Relaxed point defects in La2O2Se (P-3m1)

Each is one defect in a periodic cell, named by the atoms that it adds and removes. Nearby atoms may have rearranged, and its site needn't be the most stable one. Unless it was free, the lattice is the bulk crystal's, which may come from another functional.

La in place of one Se atom (La21O20Se9, charge -1), loosely relaxed in r2SCAN:
50
Lattice="-6.1404 -3.5452 -7.1696 -10.234 3.5452 0 4.0936 7.0903 -7.1696" pbc="T T T"
La -6.143 5.93 -12.301
La -4.311 2.486 -12.175
La -10.047 6.024 -12.195
O -12.278 4.578 -11.581
O -8.146 4.703 -11.596
O -4.16 4.867 -11.597
O 0.057 4.876 -11.633
O -2.045 5.912 -9.871
O -6.152 5.976 -9.884
O -12.27 2.321 -9.833
O -8.206 2.382 -9.837
O -4.159 2.409 -9.818
O -10.179 5.965 -9.829
La -6.133 8.355 -9.455
La -12.286 4.762 -9.272
La -10.234 1.174 -9.221
La -6.171 1.165 -9.202
La -8.159 4.747 -9.216
La -4.101 4.784 -9.238
La 0.002 4.779 -9.246
Se -12.249 0.018 -7.197
Se -8.172 -0.031 -7.185
Se -4.097 0 -7.208
Se -10.22 3.582 -7.2
Se -6.119 3.564 -7.179
Se -2.047 3.572 -7.177
Se -8.241 7.106 -7.16
Se -4.063 7.106 -7.157
Se -0.057 7.117 -7.177
La -6.159 9.073 -6.645
La -12.29 2.418 -5.165
La -8.131 2.356 -5.169
La -6.136 -1.301 -5.126
La -4.077 2.347 -5.102
La -0.008 2.371 -5.079
La -2.062 5.931 -5.071
La -6.142 5.833 -5.027
O -10.216 1.219 -4.586
O -6.101 1.181 -4.518
O -2.033 1.203 -4.49
O -8.207 4.71 -4.478
O -4.095 4.696 -4.453
O -0.096 4.678 -4.415
O -12.283 2.395 -2.775
O -8.118 2.351 -2.814
O -4.078 2.348 -2.702
O 0.006 2.353 -2.683
La -6.128 1.185 -2.125
La -2.025 1.16 -2.063
La -8.212 4.687 -2.06

La in place of one Se atom (La21O20Se9, charge -3), loosely relaxed in r2SCAN:
50
Lattice="-6.1404 -3.5452 -7.1696 -10.234 3.5452 0 4.0936 7.0903 -7.1696" pbc="T T T"
La -6.234 5.94 -12.261
La -4.322 2.527 -12.215
La -9.967 6.159 -12.12
O -12.294 4.487 -11.615
O -8.167 4.603 -11.604
O -4.158 4.894 -11.61
O 0.002 4.974 -11.632
O -2.052 5.927 -9.859
O -12.261 2.3 -9.836
O -8.205 2.358 -9.845
O -4.166 2.391 -9.827
O -10.298 5.922 -9.8
O -6.062 5.86 -9.841
La -6.271 8.214 -9.491
La -12.314 4.738 -9.311
La -8.171 4.805 -9.257
La 0.062 4.76 -9.272
La -10.228 1.187 -9.228
La -6.17 1.173 -9.218
La -4.054 4.761 -9.248
Se -12.25 0.031 -7.223
Se -8.191 0.004 -7.184
Se -4.087 -0.006 -7.209
Se -10.218 3.581 -7.206
Se -6.117 3.558 -7.191
Se -2.026 3.552 -7.179
Se -8.211 7.13 -7.155
Se -4.072 7.11 -7.165
Se -0.082 7.127 -7.194
La -6.115 9.146 -6.608
La -6.181 -1.28 -5.133
La -4.064 2.326 -5.098
La -12.26 2.361 -5.118
La -8.123 2.365 -5.145
La -0.003 2.366 -5.078
La -2.061 5.915 -5.094
La -6.132 5.817 -5.039
O -10.106 1.27 -4.603
O -6.091 1.186 -4.514
O -2.026 1.226 -4.482
O -8.214 4.708 -4.484
O -4.089 4.674 -4.465
O -0.092 4.652 -4.433
O -8.129 2.356 -2.778
O -4.088 2.361 -2.702
O 0.01 2.367 -2.685
O -12.243 2.508 -2.718
La -6.136 1.18 -2.115
La -8.219 4.657 -2.058
La -2.029 1.198 -2.032

La in place of one Se atom (La21O20Se9, charge +2, atomic moments summing to 1.5 μB), relaxed in r2SCAN:
50
Lattice="-6.1404 -3.5452 -7.1696 -10.234 3.5452 0 4.0936 7.0903 -7.1696" pbc="T T T"
La -6.103 5.855 -12.346
La -4.331 2.39 -12.009
La -9.982 5.949 -12.006
O -12.264 4.919 -11.747
O -8.107 4.668 -11.569
O -4.098 4.725 -11.59
O 0.015 4.744 -11.6
O -12.295 2.451 -9.893
O -6.115 5.899 -9.921
O -8.226 2.35 -9.809
O -2.039 5.936 -9.834
O -4.141 2.362 -9.744
O -10.155 5.918 -9.74
La -6.137 8.224 -9.596
La -10.26 1.181 -9.221
La -8.119 4.688 -9.153
La -12.284 4.762 -9.192
La -4.08 4.774 -9.188
La 0.015 4.783 -9.197
La -6.205 1.13 -9.141
Se -8.183 -0.076 -7.176
Se -12.409 -0.02 -7.185
Se -4.126 -0.041 -7.184
Se -10.236 3.565 -7.182
Se -6.103 3.577 -7.154
Se -2.041 3.58 -7.159
Se 0.083 7.074 -7.161
Se -8.153 7.188 -7.141
Se -4.1 7.18 -7.146
La -6.12 9.299 -6.915
La -12.32 2.402 -5.189
La -8.141 2.371 -5.198
La -4.095 2.365 -5.116
La -0.015 2.361 -5.112
La -6.137 5.909 -5.077
La -2.092 5.885 -5.051
La -6.131 -1.191 -5.046
O -10.244 1.138 -4.663
O -6.126 1.167 -4.505
O -2.053 1.202 -4.522
O -4.128 4.741 -4.454
O -8.165 4.753 -4.522
O -0.094 4.703 -4.381
O -12.27 2.38 -2.783
O -8.176 2.366 -2.822
O -0.002 2.337 -2.713
O -4.098 2.367 -2.71
La -2.052 1.187 -2.152
La -8.199 4.737 -2.159
La -6.137 1.208 -2.11

La in place of one Se atom (La21O20Se9, charge +4, atomic moments summing to 0.3 μB), loosely relaxed in r2SCAN:
50
Lattice="-6.1404 -3.5452 -7.1696 -10.234 3.5452 0 4.0936 7.0903 -7.1696" pbc="T T T"
O -1.973 3.401 -12.89
La -6.171 5.716 -12.391
La -4.179 2.397 -12.122
La -10.083 5.985 -11.958
O -8.224 4.606 -11.571
O -4.16 4.692 -11.553
O 0.182 4.796 -11.368
O -12.206 2.508 -9.976
O -6.194 5.595 -9.913
O -8.222 2.241 -9.801
O -4.009 2.264 -9.8
O -10.252 5.861 -9.682
O -2.08 5.861 -9.736
La -6.23 7.769 -9.569
La -10.244 1.135 -9.22
La -6.155 1.074 -9.161
La -4.086 4.609 -9.163
La -8.208 4.539 -9.142
La -12.262 4.722 -8.968
La 0.012 4.722 -9.042
La -5.723 9.989 -7.716
Se -12.568 0.004 -7.182
Se -6.156 3.437 -7.151
Se 0.041 7.037 -7.17
Se -4.167 -0.178 -7.105
Se -8.157 -0.149 -7.142
Se -10.239 3.468 -7.094
Se -2.06 3.537 -7.082
Se -8.015 7.244 -7.111
Se -4.26 7.312 -7.134
La -6.063 5.769 -5.211
La -8.217 2.28 -5.106
La -4.173 2.298 -5.1
La -0.008 2.338 -5.096
La -12.261 2.374 -5.062
La -2.059 5.832 -5.031
La -6.154 -1.306 -4.92
O -10.284 0.953 -4.624
O -8.099 4.71 -4.568
O -2.109 1.184 -4.485
O -4.104 4.656 -4.469
O -6.273 1.15 -4.368
O -0.025 4.651 -4.383
O 0.04 2.206 -2.655
O -4.186 2.338 -2.685
O -8.458 2.427 -2.553
O -11.885 2.484 -2.473
La -7.982 4.927 -2.298
La -2.175 1.253 -2.164
La -6.216 1.16 -2.021

La in place of one Se atom (La21O20Se9, charge -2, atomic moments summing to 0.5 μB), relaxed in r2SCAN:
50
Lattice="-6.1404 -3.5452 -7.1696 -10.234 3.5452 0 4.0936 7.0903 -7.1696" pbc="T T T"
La -6.205 5.916 -12.294
La -4.312 2.508 -12.189
La -9.99 6.09 -12.131
O -12.293 4.526 -11.638
O -8.157 4.62 -11.594
O -4.173 4.886 -11.604
O 0.019 4.932 -11.62
O -6.108 5.878 -9.863
O -2.055 5.928 -9.851
O -12.274 2.303 -9.844
O -8.209 2.359 -9.831
O -4.162 2.391 -9.816
O -10.241 5.918 -9.792
La -6.192 8.233 -9.498
La -12.302 4.739 -9.314
La 0.026 4.766 -9.256
La -10.237 1.175 -9.228
La -6.17 1.169 -9.207
La -8.162 4.756 -9.233
La -4.077 4.762 -9.244
Se -12.26 0.019 -7.219
Se -8.185 -0.023 -7.188
Se -4.089 -0.008 -7.204
Se -10.223 3.585 -7.2
Se -6.115 3.565 -7.181
Se -2.034 3.555 -7.179
Se -0.072 7.122 -7.19
Se -8.168 7.177 -7.152
Se -4.111 7.169 -7.16
La -6.121 9.32 -6.624
La -8.126 2.361 -5.158
La -6.165 -1.284 -5.119
La -4.067 2.335 -5.103
La -12.278 2.373 -5.139
La -0.003 2.368 -5.08
La -2.059 5.912 -5.079
La -6.137 5.837 -5.04
O -10.14 1.234 -4.61
O -6.092 1.186 -4.51
O -2.023 1.204 -4.49
O -8.214 4.71 -4.479
O -4.084 4.69 -4.465
O -0.095 4.667 -4.424
O -8.126 2.327 -2.789
O -12.281 2.436 -2.738
O -4.074 2.356 -2.711
O 0.01 2.377 -2.686
La -6.124 1.188 -2.116
La -8.238 4.659 -2.054
La -2.007 1.154 -2.047
